Relaxed structures: Pm-3m CoAl(110) on F-43m CuBr(110)

2 cells of CoAl(110) on 1 of CuBr(110), with [1-10] along [1-10]; the film is strained by −0.2% and −0.2% in the plane and +0.2% along its normal. The learned potential PET-MAD placed the film on the substrate, for up to three pairs of terminations. DFT then relaxed up to 6 Å on each side of the interface, with the rest of the substrate held and the rest of the film rigid, and the same atoms of each slab alone.

The interface (12 Al, 12 Br, 12 Co and 12 Cu atoms), relaxed in r2SCAN+rVV10:
48
Lattice="3.9765 0 0 0 5.6236 0 0 0 48" pbc="T T F"
Br 0.022 3.847 7.047
Cu 2.013 3.304 8.312
Cu 0.018 5.019 9.09
Br 2.004 1.003 9.192
Cu 1.993 2.685 10.872
Br 0.005 4.041 11.294
Cu 0 0 13.125
Br 1.988 1.406 13.125
Cu 1.988 2.812 15.113
Br 0 4.218 15.113
Cu 0 0 17.102
Br 1.988 1.406 17.102
Cu 1.988 2.812 19.09
Br 0 4.218 19.09
Cu 0 0 21.078
Br 1.988 1.406 21.078
Cu 1.988 2.812 23.066
Br 0 4.218 23.066
Br 1.972 1.41 25.009
Cu 3.952 0.078 25.072
Br 0.085 4.063 26.869
Br 2.18 1.307 28.475
Cu 2.857 3.552 28.963
Cu 0.843 4.967 28.973
Co 2.482 1.988 30.908
Al 0.493 3.444 30.907
Al 0.47 0.639 31.012
Co 2.464 4.862 30.983
Al 2.456 0.638 32.936
Co 0.465 2.054 32.948
Al 2.458 3.443 32.904
Co 0.468 4.844 32.971
Al 0.466 0.636 34.937
Co 2.454 2.044 34.925
Al 0.466 3.445 34.94
Co 2.454 4.85 34.932
Al 2.453 0.634 36.933
Co 0.465 2.04 36.923
Al 2.453 3.446 36.933
Co 0.465 4.852 36.923
Al 0.465 0.634 38.926
Co 2.453 2.04 38.882
Al 0.465 3.446 38.926
Co 2.453 4.851 38.882
Co 0.465 2.039 40.818
Co 0.465 4.851 40.818
Al 2.453 0.636 40.982
Al 2.453 3.448 40.982

The slab of F-43m CuBr(110) alone (12 Br and 12 Cu atoms), relaxed in r2SCAN+rVV10:
24
Lattice="3.9765 0 0 0 5.6236 0 0 0 35.84" pbc="T T F"
Br 0.022 3.847 6.865
Cu 2.013 3.304 8.13
Cu 0.018 5.019 8.909
Br 2.004 1.003 9.01
Cu 1.993 2.685 10.69
Br 0.005 4.041 11.113
Cu 0 0 12.943
Br 1.988 1.406 12.943
Cu 1.988 2.812 14.932
Br 0 4.218 14.932
Cu 0 0 16.92
Br 1.988 1.406 16.92
Cu 1.988 2.812 18.908
Br 0 4.218 18.908
Cu 0 0 20.896
Br 1.988 1.406 20.896
Cu 1.988 2.812 22.884
Br 0 4.218 22.884
Br 1.971 1.229 24.718
Cu 3.952 5.508 25.152
Br 3.972 3.814 26.822
Cu 1.983 2.194 26.923
Cu 3.972 0.483 27.714
Br 1.982 1.036 28.975

The strained slab of Pm-3m CoAl(110) alone (12 Al and 12 Co atoms), relaxed in r2SCAN+rVV10:
24
Lattice="3.9765 0 0 0 5.6236 0 0 0 24" pbc="T T F"
Al 0.467 0.609 6.911
Al 0.467 3.421 6.911
Co 2.456 2.015 7.095
Co 2.456 4.827 7.095
Al 2.456 0.609 8.996
Co 0.468 2.015 9.023
Al 2.456 3.421 8.996
Co 0.468 4.827 9.023
Al 0.468 0.609 10.992
Co 2.456 2.015 11.004
Al 0.468 3.421 10.992
Co 2.456 4.827 11.004
Al 2.456 0.609 12.997
Co 0.468 2.015 12.987
Al 2.456 3.421 12.997
Co 0.468 4.827 12.987
Co 2.456 2.015 14.947
Co 2.456 4.826 14.947
Al 0.468 0.609 14.99
Al 0.468 3.421 14.99
Co 0.467 2.014 16.882
Co 0.467 4.826 16.882
Al 2.456 0.611 17.046
Al 2.456 3.423 17.046
